Relaxed point defects in YAlO3 (P63cm)

Each is one defect in a periodic cell, named by the atoms that it adds and removes. Nearby atoms may have rearranged, and its site needn't be the most stable one. Unless it was free, the lattice is the bulk crystal's, which may come from another functional.

O in place of one Al atom (Al17O55Y18, charge -5), loosely relaxed in r2SCAN:
90
Lattice="8.9016 5.1393 0 0 10.2787 0 0 0 11.4764" pbc="T T T"
Y 0.037 0.032 0.03
Y 5.958 3.475 0.226
Y 8.895 8.573 0.396
Y 5.904 6.937 0.493
Y 3.024 1.776 0.588
Y 8.877 11.969 0.625
Y 2.78 8.583 0.853
O 1.84 10.457 1.156
O 7.88 13.847 1.226
O 1.962 3.622 1.278
O 2.025 6.527 1.254
O 7.987 6.783 1.258
O 4.939 8.865 1.349
O 7.67 10.149 1.286
O 5.178 11.92 1.263
O 4.812 5.165 1.422
O 1.171 8.465 2.642
O 3.332 2.241 2.873
O 6.085 7.085 2.914
O 3.63 7.45 2.991
O 8.889 8.52 3.012
O 8.884 11.558 2.957
Al 2.044 3.47 3.122
Al 4.489 5.839 3.068
Al 1.812 6.878 3.143
Al 7.882 6.896 3.132
Al 5.079 12.076 3.09
Al 8.25 13.757 3.068
Al 5.074 8.563 3.166
Al 7.893 10.132 3.153
O 6.355 13.298 3.286
O 2.75 5.133 3.388
O 8.319 5.243 3.424
O 5.994 10.205 3.379
O 5.013 5.332 4.732
O 4.835 12.013 4.936
O 8.18 13.521 4.943
O 1.895 3.281 4.974
O 1.881 6.967 5.02
O 7.81 7.098 5.01
O 4.903 8.495 4.996
O 8.034 10.243 5.028
O 2.171 10.32 5.129
Y 0.083 0.047 5.589
Y 6.051 13.742 5.55
Y 2.955 5.143 5.727
Y 5.943 10.302 5.765
Y 0 3.432 6.205
Y 5.94 6.862 6.22
Y 2.937 8.611 6.161
Y 2.994 11.99 6.193
Y 0.024 6.864 6.255
O 4.082 3.61 7.001
O 7.021 5.056 7.001
O 6.794 12.039 7.028
O 0.89 1.605 7.109
O 1.184 5.112 7.103
O 3.876 6.732 7.082
O 0.919 8.717 7.138
O 6.836 8.712 7.095
O 4.141 10.275 7.125
O 2.989 1.784 8.648
O 5.941 6.864 8.66
O 2.975 8.576 8.723
O 8.862 8.61 8.721
O 8.884 11.971 8.675
Al 4.023 3.452 8.809
Al 6.918 5.131 8.83
Al 6.928 12.05 8.839
Al 1.006 1.74 8.873
O 5.97 3.463 8.947
Al 0.958 5.162 8.879
Al 3.95 6.9 8.887
Al 1.011 8.573 8.921
Al 6.92 8.588 8.868
Al 3.937 10.296 8.893
O 5.978 10.324 9.043
O 8.892 5.137 9.108
O 2.979 5.168 9.055
O 1.081 1.899 10.619
O 3.98 3.315 10.624
O 0.819 5.171 10.642
O 6.761 5.289 10.645
O 6.935 8.436 10.637
O 7.061 12.092 10.643
O 4.034 7.011 10.685
O 1.059 8.404 10.709
O 3.807 10.335 10.651
Y 2.949 5.16 11.412
Y 5.9 10.306 11.415

O in place of one Al atom (Al17O55Y18, charge +2, atomic moments summing to 2.6 μB), loosely relaxed in r2SCAN:
90
Lattice="8.9016 5.1393 0 0 10.2787 0 0 0 11.4764" pbc="T T T"
Y 0.01 3.402 0.019
Y 2.977 5.131 0.048
Y 8.845 5.116 0.014
Y 5.942 10.273 0.02
Y 5.951 13.691 0.348
Y 0.007 6.826 0.518
Y 5.947 6.853 0.525
Y 3.013 1.757 0.599
O 1.84 3.601 1.308
O 4.819 5.107 1.344
O 8.084 6.847 1.307
O 7.84 10.093 1.298
O 5.144 11.855 1.334
O 7.961 13.798 1.341
O 2.139 6.869 1.353
O 4.849 8.695 1.359
O 1.963 10.038 1.406
O 2.021 9.842 2.796
O 3.206 2.116 2.863
O 5.983 6.9 2.925
O 8.895 11.854 2.915
O 5.909 3.452 3.023
O 0.007 3.42 3.12
Al 2.063 3.449 3.126
Al 4.956 5.114 3.132
Al 1.832 6.642 3.104
Al 7.849 6.808 3.123
Al 5.236 8.608 3.095
O 2.74 8.785 3.145
Al 7.925 10.279 3.122
Al 4.956 12.122 3.13
Al 7.768 13.766 3.148
O 2.94 5.124 3.3
O 6.06 10.248 3.32
O 8.378 5.142 3.394
O 4.838 8.449 4.826
O 1.895 3.317 4.936
O 5.083 5.177 4.914
O 1.907 6.972 4.86
O 7.824 7.097 4.931
O 8.106 10.251 4.94
O 4.898 12.075 4.939
O 7.847 13.46 4.932
O 2.075 10.371 5.083
Y 8.822 5.14 5.642
Y 2.969 5.144 5.717
Y 5.959 10.276 5.719
Y 2.97 8.555 6.122
Y 3.005 1.765 6.231
Y 0.017 3.422 6.23
Y 0.007 6.842 6.208
Y 5.933 6.863 6.186
Y 5.948 13.69 6.162
O 7.066 5.126 7.041
O 0.954 8.718 7.044
O 0.913 1.554 7.069
O 3.92 3.596 7.073
O 1.167 5.124 7.086
O 3.853 6.759 7.05
O 6.858 8.706 7.083
O 4.097 10.229 7.067
O 6.836 11.857 7.08
O 5.926 6.821 8.652
O 0.012 6.878 8.668
O 3.001 12.004 8.672
O 5.938 3.431 8.792
Al 3.998 6.785 8.845
Al 1.035 1.637 8.874
O 0.028 3.391 8.876
Al 3.963 3.426 8.892
Al 6.924 5.143 8.861
Al 1.047 5.188 8.864
O 2.977 8.547 8.904
Al 6.85 8.549 8.861
Al 0.939 8.567 8.853
Al 3.985 10.326 8.872
Al 6.936 11.986 8.879
O 3.005 5.125 9.085
O 5.918 10.283 9.09
O 8.879 15.404 9.079
O 0.908 5.259 10.644
O 4.139 6.848 10.646
O 6.861 8.396 10.642
O 1.184 1.668 10.69
O 3.971 3.277 10.717
O 6.802 5.188 10.685
O 0.959 8.439 10.67
O 3.828 10.393 10.687
O 7.047 12.066 10.679
Y 3.013 8.498 11.442

O in place of one Al atom (Al17O55Y18, charge -2, atomic moments summing to 0.9 μB), loosely relaxed in r2SCAN:
90
Lattice="8.9016 5.1393 0 0 10.2787 0 0 0 11.4764" pbc="T T T"
Y 0.042 10.28 0.018
Y 5.916 3.42 0.446
Y 5.919 6.859 0.447
Y 8.877 8.566 0.442
Y 8.877 11.99 0.442
Y 2.951 8.575 0.592
Y 2.952 11.981 0.591
O 1.831 10.277 1.168
O 1.966 3.631 1.28
O 4.769 5.139 1.327
O 1.965 6.645 1.279
O 7.964 6.749 1.306
O 5.101 8.736 1.316
O 7.749 10.277 1.308
O 5.101 11.821 1.317
O 7.962 13.808 1.304
O 3.224 2.204 2.893
O 3.228 8.062 2.891
O 5.931 3.436 2.977
O 5.933 6.838 2.975
O 8.886 8.586 2.978
O 8.882 11.968 2.977
Al 1.991 3.481 3.114
Al 4.945 5.14 3.125
Al 1.991 6.79 3.112
Al 7.837 6.831 3.129
Al 4.951 8.492 3.13
Al 7.91 10.277 3.127
Al 4.949 12.061 3.131
Al 7.837 13.72 3.128
O 2.929 5.136 3.354
O 8.378 5.136 3.415
O 5.972 10.273 3.372
O 2.744 10.275 3.714
O 5.081 5.141 4.929
O 1.885 6.979 4.948
O 1.886 3.299 4.951
O 7.807 7.064 4.957
O 4.884 8.437 4.965
O 2.137 10.282 4.986
O 8.076 10.278 4.951
O 4.883 12.116 4.965
O 7.809 13.492 4.958
Y 8.819 5.141 5.611
Y 2.953 5.138 5.697
Y 5.94 10.277 5.696
Y 2.985 1.764 6.237
Y 5.935 6.859 6.193
Y 2.985 8.516 6.231
Y 8.898 8.561 6.185
Y 8.899 11.993 6.187
Y 5.934 13.699 6.189
O 0.914 1.54 7.042
O 0.915 8.737 7.04
O 3.879 3.588 7.08
O 1.157 5.139 7.064
O 7.086 5.138 7.055
O 3.876 6.694 7.078
O 6.832 8.703 7.067
O 4.098 10.278 7.069
O 6.83 11.855 7.067
O 2.968 1.727 8.679
O 5.928 3.436 8.69
O 5.927 6.845 8.688
O 2.967 8.555 8.679
O 8.894 8.556 8.664
O 8.893 12.002 8.663
Al 0.973 5.139 8.848
Al 0.982 1.71 8.861
Al 3.954 3.425 8.886
Al 6.923 5.139 8.871
Al 3.954 6.857 8.885
Al 0.984 8.571 8.859
Al 6.922 8.563 8.855
Al 3.947 10.277 8.879
Al 6.921 11.996 8.854
O 2.964 5.141 9.083
O 8.894 5.141 9.083
O 5.943 10.279 9.06
O 1.062 1.871 10.643
O 0.799 5.139 10.616
O 1.06 8.407 10.641
O 6.985 8.421 10.633
O 6.985 12.136 10.632
O 4.019 3.288 10.67
O 6.751 5.139 10.658
O 4.019 6.99 10.67
O 3.819 10.278 10.657
Y 2.929 5.138 11.443
Y 5.925 10.278 11.434

O in place of one Al atom (Al17O55Y18, charge -4, atomic moments summing to 0.9 μB), loosely relaxed in r2SCAN:
90
Lattice="8.9016 5.1393 0 0 10.2787 0 0 0 11.4764" pbc="T T T"
Y 0.05 10.287 0.024
Y 0.003 3.428 0.398
Y 5.94 3.47 0.421
Y 5.957 6.921 0.475
Y 8.879 11.975 0.527
Y 2.991 1.732 0.6
Y 2.915 8.568 0.588
O 2.026 6.648 1.236
O 1.873 10.312 1.204
O 7.946 13.835 1.247
O 1.971 3.629 1.274
O 8.026 6.769 1.269
O 4.995 8.838 1.318
O 7.705 10.188 1.28
O 5.132 11.859 1.275
O 4.807 5.198 1.438
O 3.289 2.216 2.871
O 0.003 6.536 2.89
O 6.092 7.093 2.911
O 1.03 8.441 2.917
O 3.63 7.492 2.988
O 8.892 8.557 2.993
Al 2.036 3.474 3.122
Al 4.519 5.874 3.086
Al 7.885 6.912 3.139
Al 5.091 8.586 3.148
Al 7.908 10.184 3.136
Al 5.029 12.045 3.099
Al 8.073 13.768 3.11
Al 1.895 6.847 3.153
O 6.256 13.346 3.196
O 2.749 5.15 3.364
O 8.268 5.239 3.435
O 6.004 10.229 3.363
O 5.004 5.342 4.746
O 4.83 12.008 4.93
O 1.899 3.293 4.967
O 1.879 6.944 5.026
O 7.828 7.112 5.001
O 4.92 8.505 4.983
O 8.064 10.278 4.988
O 8.068 13.506 4.962
O 2.155 10.307 5.102
Y 5.992 3.467 5.621
Y 0.065 10.312 5.592
Y 2.956 5.139 5.741
Y 5.955 10.307 5.758
Y 2.945 8.606 6.139
Y 0.013 3.435 6.195
Y 5.952 6.875 6.22
Y 2.983 11.979 6.188
Y 0.01 6.875 6.265
O 4.048 3.594 7.011
O 7.018 5.07 6.997
O 6.787 12.017 7.032
O 0.894 1.606 7.104
O 1.177 5.122 7.109
O 3.89 6.732 7.077
O 0.922 8.72 7.111
O 6.859 8.726 7.097
O 4.14 10.267 7.112
O 2.997 1.764 8.669
O 5.956 6.867 8.674
O 2.975 8.566 8.72
O 8.888 8.597 8.741
O 8.88 11.979 8.686
Al 4.037 3.444 8.835
Al 6.912 5.112 8.838
Al 6.905 12.075 8.843
Al 1.01 1.733 8.878
O 5.955 3.464 8.879
Al 0.968 5.153 8.879
Al 3.961 6.888 8.873
Al 1.003 8.577 8.887
Al 6.935 8.58 8.869
Al 3.946 10.293 8.883
O 8.884 5.137 9.094
O 2.994 5.161 9.072
O 5.966 10.326 9.054
O 1.1 1.861 10.644
O 0.839 5.168 10.645
O 6.963 8.442 10.639
O 4.014 3.31 10.665
O 6.761 5.227 10.67
O 4.059 7.006 10.674
O 1.062 8.405 10.666
O 3.807 10.295 10.652
O 7.023 12.135 10.652
Y 2.959 5.155 11.432
Y 5.922 10.313 11.404

Y in place of one O atom (Al18O53Y19, charge +1), loosely relaxed in r2SCAN:
90
Lattice="8.9016 5.1393 0 0 10.2787 0 0 0 11.4764" pbc="T T T"
Y 2.982 8.566 0.419
Y 5.927 3.431 0.539
Y 5.941 6.886 0.541
Y 2.976 11.95 0.547
Y 0.04 6.865 0.554
O 4.783 5.208 1.239
O 2.117 6.734 1.304
O 5.001 8.732 1.299
O 1.832 10.228 1.304
O 5.041 11.793 1.26
O 8.021 13.858 1.269
O 1.772 3.493 1.638
O 8.094 6.988 1.632
O 7.971 10.061 1.638
O 4.591 3.419 2.935
O 5.708 6.936 2.981
O 0.206 7.031 2.977
O 2.982 8.564 3
O 3.035 11.774 2.976
Al 2.841 3.427 3.116
Al 4.996 5.181 3.131
Al 7.467 6.003 3.106
Y 8.854 8.56 3.132
Al 7.469 11.122 3.114
Al 4.985 11.942 3.14
Al 7.918 13.696 3.143
Al 2.049 6.915 3.152
Al 4.861 8.568 3.151
Al 2.037 10.207 3.151
O 3.049 5.344 3.37
O 0.191 10.095 3.369
O 5.702 10.207 3.374
O 1.783 3.345 4.626
O 7.955 7.06 4.623
O 8.096 10.149 4.624
O 5.111 5.14 5.007
O 1.923 7.009 4.997
O 4.857 8.419 5.003
O 2.173 10.267 4.997
O 4.881 12.108 5.016
O 7.846 13.569 5.012
Y 2.997 5.187 5.706
Y 0.043 10.247 5.698
Y 5.913 10.264 5.703
Y 5.922 6.843 6.167
Y 0.023 6.887 6.175
Y 2.982 8.566 6.226
Y 3.011 11.961 6.184
Y 5.946 13.702 6.23
Y 0.021 3.425 6.314
O 1.138 5.107 7.049
O 6.911 8.697 7.049
O 0.908 1.612 7.05
O 3.832 3.564 7.076
O 7.123 5.183 7.077
O 3.906 6.706 7.081
O 0.909 8.702 7.079
O 4.139 10.287 7.086
O 6.886 11.808 7.08
O 0.049 6.85 8.684
O 5.943 6.887 8.684
O 2.978 8.568 8.727
O 2.965 11.969 8.686
O 5.939 13.706 8.727
O 0.029 3.429 8.832
Al 1.05 1.651 8.861
Al 3.949 3.416 8.888
Al 1.038 5.211 8.859
Al 6.94 5.166 8.885
Al 3.987 6.869 8.875
Al 1.004 8.554 8.88
Al 6.869 8.56 8.857
Al 3.958 10.282 8.88
Al 6.961 11.981 8.887
O 2.967 5.168 9.086
O 5.941 10.247 9.087
O 0.048 10.286 9.089
O 1.14 1.781 10.667
O 3.972 3.292 10.703
O 0.877 5.225 10.664
O 6.814 5.194 10.691
O 4.078 6.983 10.662
O 1.047 8.419 10.674
O 6.951 8.418 10.659
O 3.821 10.311 10.67
O 7.05 12.075 10.694
Y 0.03 3.429 11.46
Y 3.014 5.199 11.461
Y 0.032 10.237 11.474
Y 5.909 10.28 11.465

Y in place of one O atom (Al18O53Y19, charge +3, atomic moments summing to 0.9 μB), loosely relaxed in r2SCAN:
90
Lattice="8.9016 5.1393 0 0 10.2787 0 0 0 11.4764" pbc="T T T"
Y 5.891 10.279 0.022
Y 5.943 3.444 0.376
Y 2.963 8.564 0.435
Y 0.033 6.869 0.517
Y 5.9 6.854 0.497
Y 2.976 11.963 0.532
O 4.755 5.102 1.268
O 2.088 6.73 1.33
O 5.085 11.915 1.319
O 7.978 13.854 1.277
O 5.014 8.681 1.359
O 1.792 10.248 1.357
O 1.758 3.491 1.635
O 8.1 7.029 1.628
O 7.955 10.054 1.627
O 6.061 3.65 2.961
O 5.818 6.695 2.954
O 0.11 7.001 2.966
O 2.971 8.564 3.007
O 3.076 11.808 2.971
Al 2.81 3.396 3.132
Y 0.03 3.487 3.128
Al 4.892 5.075 3.132
Al 7.547 6.233 3.133
Al 2.014 6.913 3.149
Al 2.046 10.216 3.142
Al 7.477 10.984 3.128
Al 5 12.082 3.145
Al 7.88 13.63 3.14
Al 4.864 8.587 3.154
O 3.039 5.306 3.363
O 5.729 10.278 3.363
O 8.806 15.246 3.362
O 1.755 3.337 4.637
O 7.963 7.126 4.637
O 8.095 10.128 4.638
O 4.885 8.395 4.943
O 2.083 10.28 4.936
O 5.113 5.138 4.984
O 1.893 6.985 4.968
O 4.882 12.171 4.968
O 7.821 13.531 4.996
Y 2.983 5.173 5.726
Y 0.003 10.232 5.738
Y 5.891 10.274 5.719
Y 5.934 3.428 6.241
Y 5.891 6.846 6.209
Y 0.011 6.876 6.197
Y 2.961 8.562 6.187
Y 2.983 11.968 6.176
Y 8.895 8.558 6.347
O 0.898 1.6 7.049
O 4.106 10.282 7.049
O 3.823 3.553 7.073
O 1.128 5.101 7.055
O 7.102 5.186 7.075
O 3.87 6.721 7.071
O 0.913 8.698 7.065
O 6.87 8.704 7.055
O 6.86 11.804 7.078
O 0.034 6.856 8.684
O 5.909 6.879 8.691
O 2.971 8.575 8.732
O 2.957 11.95 8.681
O 5.936 3.432 8.761
O 8.897 8.557 8.847
Al 1.043 1.635 8.862
Al 3.923 3.412 8.881
Al 1.025 5.215 8.863
Al 6.932 5.169 8.881
Al 3.955 6.868 8.882
Al 1.001 8.554 8.875
Al 6.828 8.563 8.867
Al 3.945 10.278 8.879
Al 6.943 11.966 8.883
O 2.954 5.173 9.087
O 0.036 10.271 9.083
O 5.901 10.251 9.093
O 1.138 1.765 10.672
O 3.931 3.28 10.687
O 0.861 5.223 10.668
O 6.827 5.232 10.688
O 4.047 6.971 10.688
O 1.051 8.421 10.682
O 6.897 8.425 10.675
O 3.815 10.31 10.705
O 7.048 12.033 10.691
Y 8.9 8.556 11.425
Y 2.977 5.174 11.472
Y 0.036 10.229 11.468

Y in place of one O atom (Al18O53Y19, charge +5), loosely relaxed in r2SCAN:
90
Lattice="8.9016 5.1393 0 0 10.2787 0 0 0 11.4764" pbc="T T T"
Y 2.991 1.757 0.016
Y 2.991 8.521 0.018
Y 5.993 10.278 0.031
Y 3.035 5.138 0.226
Y 0.073 3.415 0.501
Y 6.039 6.826 0.512
Y 0.073 6.864 0.501
Y 6.036 13.731 0.51
O 1.988 10.279 1.109
O 7.81 10.279 1.339
O 2.145 3.347 1.424
O 4.954 5.139 1.44
O 2.147 6.929 1.433
O 8.412 6.529 1.476
O 8.412 14.031 1.478
O 4.727 8.816 1.574
O 4.729 11.743 1.572
Al 0.725 10.283 2.402
O 6.202 7.014 2.907
O 6.2 13.545 2.91
O 8.85 8.622 3.01
Y 3.348 10.282 3.028
O 8.843 11.936 3.01
Al 5.522 8.576 3.122
Al 5.525 11.98 3.122
Al 1.783 3.222 3.212
Al 4.814 5.128 3.181
Al 1.77 7.071 3.212
Al 8.089 10.278 3.198
O 2.995 5.11 3.334
Al 7.975 6.93 3.271
Al 7.971 13.631 3.271
O 1.681 1.345 3.374
O 1.674 8.941 3.379
O 6.226 10.277 3.356
O 8.289 5.141 3.569
O 4.582 8.69 4.606
O 4.583 11.869 4.605
O 5.197 5.14 4.892
O 1.936 3.325 5.003
O 1.942 6.946 4.994
O 8.122 10.279 5.03
O 7.856 7.11 5.053
O 7.858 13.45 5.054
Y 2.996 5.136 5.671
Y 8.848 5.14 5.735
Y 5.985 10.278 5.802
Y 5.999 6.829 6.239
Y 6 13.729 6.238
Y 3.018 1.855 6.298
Y 0.033 3.471 6.281
Y 0.033 6.808 6.28
Y 3.02 8.42 6.299
O 1.006 1.534 7.026
O 7.1 5.14 7.045
O 1.009 8.743 7.024
O 4.051 10.279 7.019
O 3.96 3.581 7.089
O 1.253 5.142 7.148
O 3.959 6.692 7.09
O 6.783 8.704 7.09
O 6.782 11.853 7.088
O 6.009 6.815 8.729
O 8.89 8.56 8.701
O 8.885 12.004 8.7
O 6.008 13.745 8.729
Al 0.974 1.752 8.807
O 3.046 1.784 8.819
Al 0.965 8.53 8.806
O 3.055 8.498 8.818
Al 4.064 10.274 8.828
Al 4.052 3.512 8.921
Al 1.085 5.139 8.935
Al 6.928 5.14 8.883
Al 4.053 6.767 8.922
Al 6.959 8.561 8.914
Al 6.957 11.999 8.913
O 8.885 5.138 8.983
O 6.014 10.28 9.103
O 3.056 5.14 9.16
O 1.009 1.88 10.58
O 1.012 8.397 10.579
O 3.955 10.278 10.608
O 4.201 3.41 10.743
O 6.811 5.139 10.726
O 4.202 6.868 10.744
O 0.95 5.141 10.751
O 7.007 8.423 10.762
O 7.007 12.135 10.762
Y 0.047 10.278 11.215

Y in place of one O atom (Al18O53Y19, charge -1), loosely relaxed in r2SCAN:
90
Lattice="8.9016 5.1393 0 0 10.2787 0 0 0 11.4764" pbc="T T T"
Y 0.02 3.428 0.184
Y 2.985 8.566 0.403
Y 0.04 6.856 0.522
Y 5.947 6.883 0.509
Y 2.976 11.955 0.516
Y 5.935 3.428 0.579
O 4.782 5.21 1.228
O 5.037 11.785 1.249
O 8.038 13.856 1.248
O 2.121 6.734 1.284
O 5.003 8.731 1.28
O 1.832 10.226 1.284
O 1.897 3.516 1.546
O 8.059 6.876 1.562
O 7.896 10.157 1.571
O 4.588 3.417 2.931
O 5.7 6.931 2.96
O 0.208 7.045 2.956
O 2.986 8.564 2.982
O 3.042 11.764 2.953
Al 2.833 3.428 3.102
Al 5.006 5.175 3.122
Al 7.469 6.009 3.095
Al 2.046 6.911 3.135
Al 4.873 8.566 3.135
Y 8.883 8.56 3.105
Al 2.035 10.212 3.133
Al 7.471 11.125 3.101
Al 4.991 11.945 3.132
Al 7.906 13.697 3.13
O 3.061 5.363 3.362
O 0.195 10.078 3.362
O 5.687 10.209 3.369
O 1.898 3.332 4.675
O 7.895 6.972 4.658
O 8.058 10.248 4.658
O 5.115 5.142 5
O 1.922 7.014 4.983
O 4.857 8.411 4.988
O 2.18 10.268 4.982
O 4.881 12.103 5.01
O 7.851 13.573 5.006
Y 2.992 5.18 5.701
Y 0.045 10.257 5.695
Y 5.922 10.259 5.7
Y 0.014 3.424 6.075
Y 5.95 6.845 6.163
Y 0.017 6.862 6.167
Y 2.985 8.566 6.219
Y 2.993 11.982 6.18
Y 5.949 13.701 6.208
O 0.901 1.627 7.043
O 1.131 5.091 7.042
O 6.923 8.696 7.042
O 3.856 3.569 7.069
O 7.12 5.163 7.07
O 3.909 6.709 7.075
O 0.916 8.697 7.073
O 4.135 10.29 7.077
O 6.876 11.82 7.069
O 0.03 6.849 8.677
O 5.954 6.868 8.678
O 2.982 8.568 8.713
O 2.974 11.986 8.679
O 5.943 13.704 8.707
Al 1.015 1.711 8.847
O 0.02 3.426 8.815
Al 1.002 5.15 8.845
Al 6.937 8.559 8.844
Al 3.96 3.418 8.879
Al 6.939 5.156 8.877
Al 3.993 6.856 8.865
Al 0.997 8.554 8.868
Al 3.966 10.29 8.868
Al 6.957 11.987 8.877
O 2.979 5.143 9.077
O 0.025 10.286 9.078
O 5.955 10.269 9.077
O 1.129 1.801 10.648
O 0.868 5.202 10.644
O 4.066 6.978 10.648
O 6.964 8.418 10.642
O 4.012 3.285 10.692
O 6.797 5.17 10.68
O 1.057 8.429 10.656
O 3.831 10.302 10.652
O 7.041 12.102 10.682
Y 2.998 5.165 11.452
Y 0.018 10.263 11.461
Y 5.942 10.281 11.455

Y in place of one O atom (Al18O53Y19, charge -3), relaxed in r2SCAN:
90
Lattice="8.9016 5.1393 0 0 10.2787 0 0 0 11.4764" pbc="T T T"
Y 5.996 10.284 0.004
Y 5.975 6.87 0.076
Y 0.152 3.44 0.522
Y 0.059 6.868 0.46
Y 3.005 8.556 0.48
Y 3.037 11.956 0.47
Y 5.938 3.452 0.766
O 8.081 13.854 1.242
O 2.236 3.557 1.277
O 4.871 5.378 1.254
O 2.108 6.72 1.288
O 5.097 8.606 1.327
O 1.842 10.254 1.266
O 5.047 11.743 1.298
O 7.879 6.738 1.497
O 7.8 10.316 1.551
O 4.421 3.432 2.87
O 0.214 7.079 2.937
O 2.918 8.57 2.929
Al 7.536 5.816 3.032
O 2.989 11.734 2.961
Al 2.469 3.433 3.106
Al 4.891 5.165 3.129
Y 7.499 8.557 3.108
Al 2.007 10.227 3.149
Al 7.504 11.28 3.114
Al 7.937 13.681 3.146
Al 2.003 6.898 3.164
Al 4.724 8.568 3.183
Al 4.877 11.987 3.172
O 5.67 6.967 3.289
O 0.224 9.983 3.329
O 3.003 5.406 3.39
O 5.69 10.18 3.369
O 7.976 6.725 4.584
O 8.035 10.479 4.676
O 2.208 3.315 4.924
O 5.095 5.047 4.976
O 1.913 7.042 5.023
O 4.611 8.527 4.996
O 2.162 10.255 5.014
O 4.93 12.083 5.017
O 7.867 13.573 5.028
Y 5.97 10.189 5.73
Y 0.043 3.413 5.806
Y 3.032 5.186 5.762
Y 6.005 6.943 5.76
Y 0.055 10.25 5.755
Y 0.007 6.827 6.199
Y 3.029 11.996 6.214
Y 5.972 13.711 6.235
Y 2.956 8.576 6.323
O 0.922 1.654 7.036
O 1.12 5.073 7.034
O 3.924 3.559 7.134
O 7.063 5.272 7.064
O 4.058 6.746 7.087
O 6.97 8.591 7.071
O 0.865 8.676 7.134
O 4.163 10.285 7.136
O 6.89 11.813 7.115
O 2.967 8.565 8.714
O 6.025 13.706 8.684
O 0.079 3.429 8.803
O 0.054 6.816 8.753
Al 4.026 6.865 8.849
O 2.991 11.989 8.757
Al 1.016 1.77 8.859
Al 4.029 3.42 8.908
Al 1.007 5.089 8.863
Al 6.966 5.152 8.858
Al 1.014 8.54 8.901
Al 7.057 8.561 8.868
Al 4.001 10.283 8.897
Al 6.977 11.99 8.909
O 6.012 6.888 9.002
O 0.039 0.037 9.077
O 3.006 5.138 9.072
O 6.004 10.248 9.105
O 3.976 7.029 10.621
O 1.101 1.838 10.694
O 4.151 3.306 10.691
O 6.834 5.03 10.672
O 0.898 5.146 10.691
O 1.098 8.452 10.672
O 7.178 8.536 10.708
O 3.88 10.24 10.672
O 7.026 12.116 10.711
Y 3.037 5.151 11.455
Y 0.037 10.275 11.451

Y in place of one O atom (Al18O53Y19, charge +2, atomic moments summing to 0.4 μB), loosely relaxed in r2SCAN:
90
Lattice="8.9016 5.1393 0 0 10.2787 0 0 0 11.4764" pbc="T T T"
Y 2.986 5.186 0.006
Y 0.014 10.262 0.005
Y 5.862 10.288 0.003
Y 5.956 13.697 0.335
Y 2.961 8.581 0.41
Y 2.932 1.705 0.509
Y 0.042 6.887 0.549
Y 5.89 6.874 0.559
O 4.973 11.892 1.243
O 4.782 5.041 1.32
O 2.115 6.741 1.322
O 4.969 8.749 1.304
O 1.823 10.258 1.311
O 7.985 13.885 1.258
O 1.758 3.517 1.637
O 8.057 7 1.635
O 7.95 10.08 1.642
O 0.156 7.035 2.967
O 5.675 6.961 2.961
O 2.955 8.586 3.003
O 3.045 11.829 2.963
O 6.595 12.541 3.006
Al 2.831 3.457 3.126
Al 7.44 6.033 3.121
Y 8.864 8.529 3.129
Al 2.017 10.222 3.148
Al 7.506 11.047 3.126
Al 4.918 11.899 3.123
Al 7.915 13.762 3.141
Al 4.997 5.242 3.16
Al 2.016 6.932 3.151
Al 4.841 8.592 3.151
O 3.076 5.331 3.366
O 0.171 10.128 3.362
O 5.719 10.222 3.361
O 1.748 3.363 4.624
O 7.921 7.08 4.623
O 8.077 10.158 4.626
O 5.082 5.133 5.004
O 1.905 7.002 4.981
O 4.839 8.436 4.993
O 2.16 10.3 4.981
O 4.824 12.15 4.973
O 7.866 13.595 5.019
Y 2.968 5.189 5.73
Y 0.028 10.272 5.708
Y 5.877 10.282 5.71
Y 5.944 3.432 6.216
Y 0.016 6.909 6.191
Y 5.894 6.858 6.185
Y 2.961 8.58 6.215
Y 2.972 11.984 6.198
Y 8.879 8.589 6.325
O 0.872 1.642 7.055
O 3.836 3.575 7.075
O 1.115 5.114 7.056
O 7.096 5.192 7.073
O 3.874 6.72 7.078
O 0.906 8.724 7.083
O 6.865 8.716 7.051
O 4.109 10.306 7.08
O 6.865 11.817 7.066
O 2.93 1.704 8.685
O 0.028 6.868 8.682
O 5.911 6.897 8.68
O 2.968 8.573 8.743
O 8.873 8.597 8.846
O 5.942 13.707 8.767
Al 1.015 1.668 8.862
Al 3.915 3.432 8.875
Al 1.014 5.229 8.867
Al 6.927 5.189 8.877
Al 3.959 6.871 8.883
Al 0.99 8.571 8.883
Al 6.829 8.575 8.866
Al 3.932 10.294 8.878
Al 6.948 11.975 8.876
O 0.024 0.02 9.09
O 2.94 5.182 9.087
O 5.909 10.267 9.09
O 1.094 1.812 10.664
O 3.935 3.307 10.675
O 0.866 5.239 10.677
O 6.798 5.244 10.684
O 4.06 6.956 10.689
O 1.027 8.437 10.681
O 6.884 8.422 10.677
O 3.791 10.329 10.671
O 7.063 12.033 10.691
Y 8.87 8.595 11.449
